Relaxed structures: Fm-3m Au(111) on Fm-3m KH(100)

15 cells of Au(111) on 7 of KH(100), with [01-1] along [01-3]; the film is strained by +2.4% and −1.5% in the plane and −0.6% along its normal. The learned potential PET-MAD placed the film on the substrate, for up to three pairs of terminations. DFT then relaxed up to 6 Å on each side of the interface, with the rest of the substrate held and the rest of the film rigid, and the same atoms of each slab alone.

The interface (Au75H49K49), relaxed in r2SCAN+rVV10:
173
Lattice="3.9764 7.9528 0 -11.9292 3.9764 0 0 0 43.2" pbc="T T F"
K 0 0 6.805
K -7.953 3.976 6.805
K -3.977 3.976 6.805
K 0 3.976 6.805
K -7.953 7.953 6.805
K -3.977 7.953 6.805
K 0 7.953 6.805
H -1.994 1.987 6.851
H -9.946 5.963 6.851
H -5.97 5.963 6.851
H -1.993 5.963 6.851
H 1.983 5.963 6.851
H -5.97 9.94 6.851
H -1.993 9.94 6.851
H -0.002 0.004 9.615
K -5.955 1.996 9.619
K -1.979 1.996 9.619
H -7.954 3.98 9.615
H -3.978 3.98 9.615
H -0.002 3.98 9.615
K -9.932 5.973 9.619
K -5.955 5.973 9.619
K -1.979 5.973 9.619
K 1.997 5.973 9.619
H -7.954 7.957 9.615
H -3.978 7.957 9.615
H -0.002 7.957 9.615
K -5.955 9.949 9.619
K 0 0 12.426
H -5.965 1.988 12.426
H -1.988 1.988 12.426
K -7.953 3.976 12.426
K -3.976 3.976 12.426
K 0 3.976 12.426
H -9.941 5.965 12.426
H -5.965 5.965 12.426
H -1.988 5.965 12.426
H 1.988 5.965 12.426
K -7.953 7.953 12.426
K -3.976 7.953 12.426
K 0 7.953 12.426
H -5.965 9.941 12.426
H 0 0 15.237
K -5.965 1.988 15.237
K -1.988 1.988 15.237
H -7.953 3.976 15.237
H -3.976 3.976 15.237
H 0 3.976 15.237
K -9.941 5.965 15.237
K -5.965 5.965 15.237
K -1.988 5.965 15.237
K 1.988 5.965 15.237
H -7.953 7.953 15.237
H -3.976 7.953 15.237
H 0 7.953 15.237
K -5.965 9.941 15.237
K 0 0 18.049
H -5.965 1.988 18.049
H -1.988 1.988 18.049
K -7.953 3.976 18.049
K -3.976 3.976 18.049
K 0 3.976 18.049
H -9.941 5.965 18.049
H -5.965 5.965 18.049
H -1.988 5.965 18.049
H 1.988 5.965 18.049
K -7.953 7.953 18.049
K -3.976 7.953 18.049
K 0 7.953 18.049
H -5.965 9.941 18.049
K -5.978 2.013 20.843
K -1.987 1.994 20.847
H -7.954 3.977 20.818
K -9.929 5.945 20.837
K -5.982 5.971 20.829
K -2.024 5.975 20.784
K 2.019 5.961 20.777
K -5.953 9.941 20.83
H -3.924 4 20.881
H -3.93 7.922 20.876
H 3.921 7.935 20.878
H -8.002 7.992 20.874
H -0.006 4.084 20.99
H 0.003 7.854 20.997
H -1.987 1.988 23.48
H -9.89 6.018 23.472
H -5.853 5.959 23.454
H -2.055 9.912 23.493
H -6.086 9.964 23.458
K -4.145 3.917 23.811
K -7.959 3.98 23.756
K -11.77 4.059 23.813
K -7.801 7.784 23.837
K -4.155 8.126 23.818
K -0.001 3.734 23.858
K -0.006 8.228 23.862
H -1.836 5.874 24.978
H 1.487 6.019 24.999
Au -1.789 5.739 26.624
Au 1.306 6.04 26.643
Au -1.409 0.743 26.846
Au -5.968 2.853 26.798
Au -10.422 4.963 26.843
Au -4.873 10.541 26.844
Au -3.069 3.072 26.87
Au -7.545 5.227 26.879
Au -4.707 5.493 26.852
Au -9.126 7.573 26.918
Au -6.217 7.892 26.895
Au -3.328 8.175 26.945
Au -7.718 10.29 26.87
Au -0.131 3.301 26.956
Au -0.41 8.455 26.967
Au -0.127 5.141 29.079
Au -11.817 4.011 29.242
Au -8.901 4.274 29.249
Au -2.996 4.835 29.165
Au -1.744 7.424 29.231
Au 1.189 7.687 29.192
Au -9.183 9.321 29.203
Au -4.391 2.171 29.276
Au -1.5 2.413 29.276
Au -5.961 4.532 29.253
Au -10.499 6.669 29.278
Au -7.571 6.928 29.266
Au -4.651 7.167 29.262
Au -6.24 9.576 29.265
Au -3.316 9.86 29.256
Au -2.833 1.463 31.579
Au 0.083 1.728 31.579
Au -7.34 3.584 31.579
Au -4.423 3.849 31.579
Au -1.507 4.114 31.579
Au 1.409 4.379 31.579
Au -8.93 5.97 31.579
Au -6.014 6.235 31.579
Au -3.098 6.5 31.579
Au -0.182 6.765 31.579
Au 2.734 7.03 31.579
Au -7.605 8.621 31.579
Au -4.689 8.886 31.579
Au -1.773 9.151 31.579
Au -6.279 11.272 31.579
Au -1.32 0.754 33.934
Au -5.827 2.875 33.934
Au -2.911 3.14 33.934
Au 0.005 3.405 33.934
Au -10.333 4.996 33.934
Au -7.417 5.261 33.934
Au -4.501 5.526 33.934
Au -1.585 5.791 33.934
Au 1.331 6.056 33.934
Au -9.008 7.647 33.934
Au -6.092 7.912 33.934
Au -3.176 8.177 33.934
Au -0.26 8.442 33.934
Au -7.682 10.298 33.934
Au -4.766 10.563 33.934
Au -4.314 2.171 36.344
Au -1.398 2.436 36.344
Au -11.736 4.027 36.344
Au -8.82 4.292 36.344
Au -5.904 4.557 36.344
Au -2.988 4.822 36.344
Au -0.072 5.087 36.344
Au -10.411 6.678 36.344
Au -7.495 6.943 36.344
Au -4.579 7.208 36.344
Au -1.663 7.473 36.344
Au 1.253 7.738 36.344
Au -9.086 9.329 36.344
Au -6.169 9.594 36.344
Au -3.253 9.859 36.344

The strained slab of Fm-3m Au(111) alone (Au75), relaxed in r2SCAN+rVV10:
75
Lattice="3.9764 7.9528 0 -11.9292 3.9764 0 0 0 23.04" pbc="T T F"
Au -1.466 0.735 6.81
Au -5.972 2.855 6.809
Au -3.057 3.121 6.81
Au -0.139 3.384 6.811
Au -10.476 4.975 6.81
Au -7.561 5.242 6.81
Au -4.645 5.507 6.81
Au -1.729 5.77 6.81
Au 1.187 6.037 6.81
Au -9.151 7.628 6.81
Au -6.235 7.893 6.809
Au -3.319 8.157 6.809
Au -0.405 8.422 6.809
Au -7.827 10.279 6.809
Au -4.91 10.542 6.809
Au -4.437 2.152 9.184
Au -1.521 2.418 9.184
Au -11.859 4.009 9.184
Au -8.942 4.273 9.184
Au -6.026 4.538 9.184
Au -3.11 4.804 9.184
Au -0.193 5.069 9.184
Au -10.533 6.66 9.184
Au -7.617 6.924 9.184
Au -4.701 7.19 9.184
Au -1.786 7.454 9.184
Au 1.13 7.72 9.184
Au -9.206 9.311 9.184
Au -6.291 9.576 9.184
Au -3.376 9.84 9.184
Au -2.9 1.448 11.528
Au 0.016 1.713 11.528
Au -7.407 3.569 11.528
Au -4.491 3.834 11.528
Au -1.575 4.099 11.528
Au 1.341 4.364 11.528
Au -8.997 5.955 11.528
Au -6.081 6.22 11.528
Au -3.165 6.485 11.528
Au -0.249 6.75 11.528
Au 2.667 7.015 11.528
Au -7.672 8.606 11.528
Au -4.756 8.871 11.528
Au -1.84 9.136 11.528
Au -6.346 11.257 11.528
Au -1.387 0.739 13.883
Au -5.894 2.86 13.883
Au -2.978 3.125 13.883
Au -0.062 3.39 13.883
Au -10.401 4.981 13.883
Au -7.484 5.246 13.883
Au -4.569 5.511 13.883
Au -1.652 5.776 13.883
Au 1.264 6.041 13.883
Au -9.075 7.632 13.883
Au -6.159 7.897 13.883
Au -3.243 8.162 13.883
Au -0.327 8.427 13.883
Au -7.75 10.283 13.883
Au -4.834 10.548 13.883
Au -4.381 2.156 16.293
Au -1.465 2.421 16.293
Au -11.804 4.012 16.293
Au -8.888 4.277 16.293
Au -5.972 4.542 16.293
Au -3.056 4.807 16.293
Au -0.14 5.072 16.293
Au -10.478 6.663 16.293
Au -7.562 6.928 16.293
Au -4.646 7.193 16.293
Au -1.73 7.458 16.293
Au 1.186 7.723 16.293
Au -9.153 9.314 16.293
Au -6.237 9.579 16.293
Au -3.321 9.844 16.293
